Relaxed surfaces of SrTiN2 (P4/nmm)

Miller indices refer to the conventional cell with roughly a = 3.9 Å, c = 7.7 Å. A slab's termination, or an adsorbate's site, needn't be the most stable one. Unless it was free, the lattice is the bulk crystal's, which may come from another functional.

A (001) slab (8 N, 4 Sr and 4 Ti atoms), relaxed in RPBE:
16
Lattice="3.9256 0 0 0 3.9256 0 0 0 28.5414" pbc="T T F"
Sr 0.981 0.981 7.701
N 2.944 2.944 7.839
Ti 2.944 2.944 9.674
N 2.944 0.981 10.355
N 0.981 2.944 10.355
Ti 0.981 0.981 11.036
N 0.981 0.981 12.882
Sr 2.944 2.944 13.007
Sr 0.981 0.981 15.534
N 2.944 2.944 15.66
Ti 2.944 2.944 17.505
N 2.944 0.981 18.187
N 0.981 2.944 18.187
Ti 0.981 0.981 18.867
N 0.981 0.981 20.702
Sr 2.944 2.944 20.84

A (001) slab with C added as an adsorbate (1 C, 32 N, 16 Sr and 16 Ti atoms, net moment 0.5 μB), relaxed in RPBE with the first 32 atoms held:
65
Lattice="7.8512 0 0 0 7.8512 0 0 0 28.5414" pbc="T T F"
Sr 0.981 0.981 6.451
Sr 4.907 0.981 6.451
Sr 0.981 4.907 6.451
Sr 4.907 4.907 6.451
N 2.944 2.944 6.589
N 6.87 2.944 6.589
N 2.944 6.87 6.589
N 6.87 6.87 6.589
Ti 2.944 2.944 8.424
Ti 6.87 2.944 8.424
Ti 2.944 6.87 8.424
Ti 6.87 6.87 8.424
N 2.944 0.981 9.105
N 6.87 0.981 9.105
N 0.981 2.944 9.105
N 4.907 2.944 9.105
N 2.944 4.907 9.105
N 6.87 4.907 9.105
N 0.981 6.87 9.105
N 4.907 6.87 9.105
Ti 0.981 0.981 9.786
Ti 4.907 0.981 9.786
Ti 0.981 4.907 9.786
Ti 4.907 4.907 9.786
N 0.981 0.981 11.632
N 4.907 0.981 11.632
N 0.981 4.907 11.632
N 4.907 4.907 11.632
Sr 2.944 2.944 11.757
Sr 6.87 2.944 11.757
Sr 2.944 6.87 11.757
Sr 6.87 6.87 11.757
Sr 4.91 0.948 14.269
Sr 0.983 0.993 14.261
Sr 0.983 4.896 14.26
Sr 4.911 4.942 14.268
N 2.869 6.87 14.424
N 6.956 6.871 14.421
N 3.05 2.947 14.486
N 6.771 2.946 14.486
Ti 2.973 2.946 16.322
Ti 6.851 2.945 16.323
Ti 2.942 6.87 16.266
Ti 6.885 6.87 16.265
N 4.914 6.869 16.703
N 0.987 2.946 16.798
N 2.976 0.982 16.955
N 6.853 0.981 16.952
N 2.974 4.909 16.969
N 6.854 4.91 16.961
N 0.988 6.871 17.12
Ti 0.989 1.003 17.564
N 4.916 2.945 17.564
Ti 0.989 4.884 17.568
Ti 4.916 0.855 17.668
Ti 4.916 5.04 17.669
N 0.99 1.145 19.421
N 0.99 4.742 19.426
N 4.914 0.227 19.506
Sr 2.858 2.944 19.548
N 4.916 5.672 19.505
Sr 6.978 2.945 19.557
Sr 2.574 6.866 19.667
Sr 7.256 6.868 19.664
C 4.916 6.876 20.277

A (001) slab with C added as an adsorbate (1 C, 32 N, 16 Sr and 16 Ti atoms, net moment 1.7 μB), relaxed in RPBE with the first 32 atoms held:
65
Lattice="7.8512 0 0 0 7.8512 0 0 0 28.5414" pbc="T T F"
Sr 0.981 0.981 6.451
Sr 4.907 0.981 6.451
Sr 0.981 4.907 6.451
Sr 4.907 4.907 6.451
N 2.944 2.944 6.589
N 6.87 2.944 6.589
N 2.944 6.87 6.589
N 6.87 6.87 6.589
Ti 2.944 2.944 8.424
Ti 6.87 2.944 8.424
Ti 2.944 6.87 8.424
Ti 6.87 6.87 8.424
N 2.944 0.981 9.105
N 6.87 0.981 9.105
N 0.981 2.944 9.105
N 4.907 2.944 9.105
N 2.944 4.907 9.105
N 6.87 4.907 9.105
N 0.981 6.87 9.105
N 4.907 6.87 9.105
Ti 0.981 0.981 9.786
Ti 4.907 0.981 9.786
Ti 0.981 4.907 9.786
Ti 4.907 4.907 9.786
N 0.981 0.981 11.632
N 4.907 0.981 11.632
N 0.981 4.907 11.632
N 4.907 4.907 11.632
Sr 2.944 2.944 11.757
Sr 6.87 2.944 11.757
Sr 2.944 6.87 11.757
Sr 6.87 6.87 11.757
Sr 0.982 0.982 14.289
Sr 4.908 0.982 14.255
Sr 0.982 4.907 14.273
Sr 4.908 4.907 14.289
N 2.94 2.95 14.428
N 6.876 2.95 14.428
N 2.94 6.865 14.428
N 6.877 6.865 14.428
Ti 2.94 2.951 16.274
Ti 6.877 2.951 16.274
Ti 2.94 6.865 16.275
Ti 6.877 6.865 16.274
N 2.951 0.982 16.926
N 6.866 0.982 16.927
N 4.908 2.94 16.925
N 4.908 6.876 16.925
N 0.983 2.949 16.972
N 2.942 4.908 16.972
N 6.875 4.908 16.971
N 0.983 6.867 16.972
Ti 4.909 0.982 17.537
Ti 0.983 0.982 17.631
Ti 0.983 4.908 17.629
Ti 4.909 4.908 17.63
N 0.982 0.983 19.464
N 4.909 0.982 19.514
N 0.983 4.908 19.496
N 4.909 4.907 19.464
Sr 2.889 3.007 19.689
Sr 6.935 3.008 19.688
Sr 2.885 6.809 19.69
Sr 6.933 6.813 19.689
C 4.909 0.983 20.778
